Relaxed point defects in Ge (P63/mmc)

Each is one defect in a periodic cell, named by the atoms that it adds and removes. Nearby atoms may have rearranged, and its site needn't be the most stable one. Unless it was free, the lattice is the bulk crystal's, which may come from another functional.

One Ge vacancy (Ge47, charge -2), loosely relaxed in r2SCAN:
47
Lattice="7.9916 0 -6.6029 -3.9958 6.9209 -6.6029 3.9958 6.9209 6.6029" pbc="T T T"
Ge 4.018 4.63 -9.479
Ge 2.086 8.13 -9.498
Ge 5.909 8.098 -9.468
Ge 6.378 1.346 -6.979
Ge 4.021 4.626 -6.998
Ge 5.979 8.045 -6.994
Ge 1.924 8.1 -7.02
Ge 4.146 2.294 -6.189
Ge 6.102 5.704 -6.205
Ge 2.006 5.768 -6.185
Ge -2.007 5.886 -6.22
Ge -0.165 9.19 -6.198
Ge 3.984 9.249 -6.15
Ge 8.001 9.229 -6.181
Ge 6.062 12.796 -6.194
Ge 8.027 2.312 -4.125
Ge 4.002 2.293 -3.705
Ge 1.979 5.746 -3.713
Ge 6.028 5.743 -3.724
Ge -1.972 5.785 -3.733
Ge -0.043 9.21 -3.722
Ge 3.997 9.232 -3.694
Ge 8.018 9.241 -3.708
Ge 6.014 12.722 -3.721
Ge 7.998 4.504 -2.879
Ge 4.006 4.614 -2.884
Ge 1.978 8.061 -2.891
Ge 6.021 8.057 -2.891
Ge 10.044 8.085 -2.863
Ge 0.006 11.525 -2.892
Ge 4.002 11.561 -2.898
Ge 1.969 1.169 -2.797
Ge -0.018 4.594 -2.817
Ge 3.963 4.598 -0.41
Ge 8.018 4.649 -0.412
Ge 1.973 7.996 -0.427
Ge 6.064 8.069 -0.435
Ge 0.021 11.535 -0.409
Ge 3.969 11.564 -0.433
Ge 1.483 1.36 -0.287
Ge -0.061 4.111 -0.311
Ge 1.895 5.66 0.41
Ge 6.003 5.767 0.425
Ge 4.018 9.213 0.35
Ge 4.02 9.247 2.797
Ge 1.972 5.761 2.895
Ge 5.986 5.807 2.888

One Ge vacancy (Ge47, charge -4), loosely relaxed in r2SCAN:
47
Lattice="7.9916 0 -6.6029 -3.9958 6.9209 -6.6029 3.9958 6.9209 6.6029" pbc="T T T"
Ge 4.01 4.623 -9.49
Ge 2.085 8.127 -9.52
Ge 5.931 8.108 -9.481
Ge 4.022 4.603 -6.999
Ge 5.995 8.032 -7.001
Ge 1.962 8.083 -7.028
Ge 6.439 1.419 -6.908
Ge 4.106 2.253 -6.232
Ge 6.1 5.67 -6.225
Ge 2.007 5.763 -6.194
Ge -2.025 5.909 -6.222
Ge -0.14 9.154 -6.222
Ge 3.982 9.213 -6.174
Ge 7.987 9.232 -6.196
Ge 6.013 12.813 -6.231
Ge 8.023 2.299 -4.086
Ge 3.983 2.281 -3.728
Ge 1.977 5.743 -3.71
Ge 6.023 5.729 -3.73
Ge -1.98 5.781 -3.729
Ge -0.029 9.215 -3.726
Ge 3.992 9.224 -3.702
Ge 8.021 9.22 -3.718
Ge 5.999 12.711 -3.74
Ge 8.015 4.509 -2.884
Ge 4.011 4.605 -2.877
Ge 1.987 8.066 -2.883
Ge 6.018 8.054 -2.896
Ge 0.001 11.539 -2.889
Ge 4.003 11.555 -2.894
Ge 1.983 1.183 -2.789
Ge -0.013 4.59 -2.821
Ge 10.025 8.075 -2.824
Ge 3.982 4.6 -0.382
Ge 8.037 4.631 -0.404
Ge 1.976 8.025 -0.41
Ge 6.032 8.099 -0.419
Ge 0.009 11.567 -0.399
Ge 3.964 11.575 -0.414
Ge 1.529 1.424 -0.255
Ge -0.01 4.114 -0.305
Ge 1.875 5.663 0.387
Ge 5.999 5.767 0.405
Ge 3.978 9.229 0.372
Ge 3.993 9.223 2.83
Ge 1.965 5.771 2.878
Ge 5.984 5.81 2.889

One Ge vacancy (Ge47, charge -3, atomic moments summing to 0.7 μB), loosely relaxed in r2SCAN:
47
Lattice="7.9916 0 -6.6029 -3.9958 6.9209 -6.6029 3.9958 6.9209 6.6029" pbc="T T T"
Ge 4.015 4.629 -9.485
Ge 2.088 8.13 -9.509
Ge 5.923 8.102 -9.474
Ge 6.394 1.372 -6.952
Ge 4.021 4.62 -6.998
Ge 5.987 8.039 -6.996
Ge 1.94 8.096 -7.022
Ge 4.124 2.281 -6.205
Ge 6.1 5.687 -6.215
Ge 2.004 5.767 -6.189
Ge -2.017 5.896 -6.222
Ge -0.16 9.173 -6.207
Ge 3.983 9.233 -6.163
Ge 7.994 9.228 -6.189
Ge 6.04 12.798 -6.211
Ge 8.028 2.305 -4.105
Ge 3.994 2.288 -3.712
Ge 1.979 5.745 -3.711
Ge 6.026 5.738 -3.726
Ge -1.976 5.783 -3.732
Ge -0.035 9.212 -3.722
Ge 3.995 9.227 -3.698
Ge 8.019 9.233 -3.712
Ge 6.006 12.716 -3.728
Ge 8.008 4.509 -2.882
Ge 4.011 4.611 -2.88
Ge 1.984 8.063 -2.887
Ge 6.021 8.057 -2.894
Ge 0.007 11.532 -2.893
Ge 4.004 11.556 -2.894
Ge 1.978 1.175 -2.795
Ge -0.014 4.593 -2.82
Ge 10.037 8.082 -2.85
Ge 3.972 4.599 -0.394
Ge 8.026 4.643 -0.409
Ge 1.976 8.007 -0.417
Ge 6.054 8.085 -0.428
Ge 0.018 11.547 -0.406
Ge 3.967 11.569 -0.422
Ge 1.498 1.389 -0.272
Ge -0.04 4.109 -0.307
Ge 1.882 5.658 0.4
Ge 5.999 5.768 0.414
Ge 4.002 9.219 0.359
Ge 4.01 9.236 2.811
Ge 1.97 5.765 2.888
Ge 5.987 5.808 2.888

One interstitial Ge atom (Ge49, charge -2), loosely relaxed in r2SCAN:
49
Lattice="7.9916 0 -6.6029 -3.9958 6.9209 -6.6029 3.9958 6.9209 6.6029" pbc="T T T"
Ge 3.983 4.646 -9.491
Ge 2.005 8.075 -9.509
Ge 5.976 8.104 -9.467
Ge -1.7 7.705 -7.159
Ge 3.978 4.666 -7.018
Ge 1.96 8.106 -7.027
Ge 5.984 8.099 -7.015
Ge 3.968 2.348 -6.214
Ge 1.96 5.802 -6.186
Ge 3.957 9.195 -6.209
Ge 7.967 9.255 -6.221
Ge 5.877 12.593 -6.15
Ge -1.945 5.551 -6.148
Ge 5.924 5.852 -6.127
Ge -0.073 9.25 -6.148
Ge 4.073 2.348 -3.788
Ge 7.883 9.27 -3.758
Ge 7.98 2.309 -3.733
Ge -2 5.786 -3.7
Ge 1.954 5.792 -3.699
Ge 5.969 5.789 -3.674
Ge 3.958 9.204 -3.746
Ge -0.023 9.259 -3.684
Ge 5.941 12.672 -3.697
Ge 2.178 1.095 -2.98
Ge 3.971 4.63 -2.884
Ge 7.957 4.576 -2.851
Ge 9.788 8 -2.937
Ge 5.939 8.101 -2.859
Ge -0.026 11.593 -2.892
Ge -0.024 4.66 -2.807
Ge 1.98 8.108 -2.848
Ge 3.99 11.475 -2.845
Ge 0.013 1.551 -0.804
Ge 9.731 7.886 -0.475
Ge 7.924 4.55 -0.412
Ge 3.921 4.648 -0.412
Ge -0.029 4.921 -0.374
Ge 5.952 8.092 -0.373
Ge 2.081 8.281 -0.378
Ge 4.07 11.385 -0.362
Ge -0.053 11.57 -0.421
Ge 5.972 5.743 0.391
Ge 1.991 5.989 0.377
Ge 4.063 9.207 0.698
Ge 1.038 3.07 0.803
Ge 1.926 5.728 2.824
Ge 6.008 5.718 2.851
Ge 3.97 9.15 3.366

One interstitial Ge atom (Ge49, charge +1, atomic moments summing to 0.5 μB), relaxed in r2SCAN:
49
Lattice="7.9916 0 -6.6029 -3.9958 6.9209 -6.6029 3.9958 6.9209 6.6029" pbc="T T T"
Ge 3.963 6.911 -11.566
Ge 4.017 4.605 -9.49
Ge 2.003 8.097 -9.487
Ge 6.067 8.122 -9.487
Ge 4.024 4.642 -7.021
Ge 2.027 8.069 -7.014
Ge 6.031 8.116 -7.023
Ge 4.011 2.339 -6.179
Ge 8.035 2.384 -6.223
Ge -1.898 5.755 -6.201
Ge 2.014 5.76 -6.194
Ge 6.007 5.809 -6.202
Ge 4.007 9.216 -6.2
Ge 8.036 9.221 -6.185
Ge 0.058 9.271 -6.187
Ge 5.926 12.641 -6.212
Ge 4.011 2.347 -3.724
Ge 8.029 2.396 -3.702
Ge -1.915 5.768 -3.686
Ge 2.02 5.769 -3.727
Ge 5.996 5.814 -3.742
Ge 4.018 9.21 -3.737
Ge 8.029 9.224 -3.729
Ge 0.066 9.255 -3.718
Ge 5.924 12.652 -3.698
Ge 2.054 1.161 -2.885
Ge 0.082 4.584 -2.879
Ge 4.027 4.646 -2.886
Ge 7.98 4.7 -2.893
Ge 2.044 8.067 -2.888
Ge 6.034 8.104 -2.887
Ge 10.03 8.084 -2.889
Ge 3.95 11.489 -2.859
Ge 0.014 11.562 -2.891
Ge 2.076 1.192 -0.42
Ge 7.928 4.59 -0.45
Ge 0.017 4.702 -0.428
Ge 4.012 4.655 -0.418
Ge 2.042 8.084 -0.421
Ge 6.04 8.091 -0.416
Ge 9.992 8.096 -0.419
Ge 0.026 11.528 -0.419
Ge 4.065 11.479 -0.415
Ge 2.012 5.785 0.421
Ge 5.99 5.79 0.43
Ge 4.039 9.205 0.437
Ge 2.004 5.783 2.89
Ge 5.994 5.779 2.893
Ge 4.04 9.216 2.897

One interstitial Ge atom (Ge49, charge -1, atomic moments summing to 0.5 μB), loosely relaxed in r2SCAN:
49
Lattice="7.9916 0 -6.6029 -3.9958 6.9209 -6.6029 3.9958 6.9209 6.6029" pbc="T T T"
Ge 3.999 4.614 -9.486
Ge 1.952 8.04 -9.511
Ge 5.993 8.053 -9.41
Ge 3.987 4.617 -7.026
Ge 6.019 8.034 -6.966
Ge 2.01 8.08 -7.049
Ge 3.914 2.308 -6.213
Ge -2.027 5.708 -6.174
Ge 1.984 5.785 -6.22
Ge 0.011 9.205 -6.174
Ge 3.992 9.196 -6.197
Ge 7.984 9.238 -6.197
Ge 5.963 5.742 -6.125
Ge 5.936 12.625 -6.142
Ge 3.998 2.317 -3.777
Ge 5.985 5.747 -3.673
Ge -2.025 5.783 -3.72
Ge 2.002 5.799 -3.75
Ge -0.031 9.224 -3.703
Ge 3.962 9.199 -3.735
Ge 7.926 9.236 -3.738
Ge 5.964 12.645 -3.694
Ge 7.963 2.255 -3.618
Ge 2.073 1.111 -2.953
Ge 3.977 4.607 -2.891
Ge 0.007 4.657 -2.939
Ge 9.831 7.964 -2.913
Ge 1.985 8.087 -2.878
Ge 5.958 8.074 -2.88
Ge -0.016 11.547 -2.902
Ge 3.992 11.478 -2.861
Ge 7.955 4.565 -2.811
Ge -0.135 2.116 -0.792
Ge 2.079 1.033 -0.489
Ge 3.963 4.614 -0.419
Ge 7.959 4.584 -0.377
Ge -0.003 4.737 -0.447
Ge 9.767 7.944 -0.431
Ge 5.917 8.082 -0.401
Ge 2.04 8.197 -0.416
Ge -0.045 11.545 -0.427
Ge 3.991 11.496 -0.388
Ge 5.972 5.751 0.407
Ge 1.997 5.89 0.377
Ge 3.996 9.244 0.573
Ge 1.293 3.14 1.153
Ge 1.933 5.686 2.829
Ge 6.002 5.717 2.866
Ge 3.933 9.163 3.14

One interstitial Ge atom (Ge97, charge +2), relaxed in r2SCAN:
97
Lattice="0 0 13.2057 11.9874 6.9209 0 0 13.8418 0" pbc="T T T"
Ge 0.011 2.394 0.373
Ge 2.008 5.781 0.423
Ge 5.969 5.77 0.419
Ge 3.998 9.203 0.421
Ge 7.967 9.235 0.422
Ge 2.072 12.651 0.374
Ge 6.012 12.688 0.423
Ge 9.969 12.7 0.422
Ge 7.98 16.122 0.419
Ge 11.984 16.12 0.421
Ge 4.018 16.16 0.425
Ge 9.896 19.55 0.366
Ge 11.932 6.902 1.632
Ge 0.009 2.389 2.926
Ge 2.007 5.783 2.881
Ge 5.971 5.775 2.88
Ge -0.001 9.198 2.879
Ge 3.998 9.205 2.881
Ge 7.968 9.24 2.88
Ge 2.067 12.653 2.925
Ge 6.013 12.686 2.881
Ge 9.972 12.7 2.883
Ge 7.986 16.126 2.878
Ge 4.017 16.159 2.883
Ge 9.903 19.554 2.941
Ge 2.02 1.169 3.737
Ge 3.975 4.612 3.721
Ge 7.887 4.557 3.748
Ge 1.991 8.074 3.725
Ge 5.982 8.064 3.723
Ge 9.945 8.088 3.734
Ge 7.986 11.532 3.726
Ge 5.98 14.979 3.722
Ge 9.972 14.995 3.722
Ge 11.974 18.41 3.736
Ge 4.059 11.483 3.75
Ge 11.973 11.622 3.753
Ge 1.995 1.152 6.209
Ge 3.984 4.613 6.185
Ge 7.973 4.604 6.21
Ge 1.993 8.073 6.187
Ge 5.987 8.067 6.186
Ge 9.983 8.072 6.209
Ge 4.001 11.525 6.212
Ge 7.987 11.532 6.188
Ge 11.979 11.545 6.214
Ge 5.985 14.988 6.185
Ge 9.979 14.995 6.185
Ge 11.983 18.451 6.21
Ge 0.003 2.311 7.018
Ge 4.006 2.312 7.017
Ge 2.004 5.773 7.024
Ge 5.984 5.767 7.02
Ge 0 9.218 7.02
Ge 3.998 9.216 7.021
Ge 7.985 9.229 7.019
Ge 2.005 12.686 7.019
Ge 6.003 12.689 7.023
Ge 9.982 12.695 7.021
Ge 7.987 16.137 7.019
Ge 9.986 19.604 7.015
Ge 0.005 2.312 9.488
Ge 2.008 5.774 9.487
Ge 5.986 5.768 9.484
Ge 0.003 9.218 9.491
Ge 4 9.218 9.483
Ge 7.987 9.233 9.491
Ge 2.007 12.685 9.49
Ge 6.007 12.691 9.486
Ge 9.985 12.694 9.484
Ge 7.991 16.138 9.484
Ge 4.009 16.154 9.486
Ge 9.988 19.605 9.487
Ge 1.995 1.152 10.295
Ge 3.983 4.611 10.322
Ge 7.972 4.603 10.289
Ge 1.992 8.073 10.32
Ge 5.984 8.067 10.317
Ge 9.982 8.07 10.296
Ge 3.999 11.524 10.296
Ge 7.986 11.532 10.32
Ge 11.978 11.543 10.296
Ge 5.984 14.987 10.321
Ge 9.977 14.992 10.318
Ge 11.979 18.451 10.297
Ge 2.028 1.172 12.767
Ge 3.975 4.609 12.786
Ge 7.885 4.553 12.752
Ge 1.995 8.074 12.781
Ge 5.983 8.062 12.778
Ge 9.95 8.089 12.773
Ge 4.063 11.482 12.757
Ge 7.988 11.533 12.782
Ge 11.974 11.626 12.757
Ge 5.977 14.98 12.784
Ge 9.973 14.993 12.78
Ge 11.978 18.413 12.773
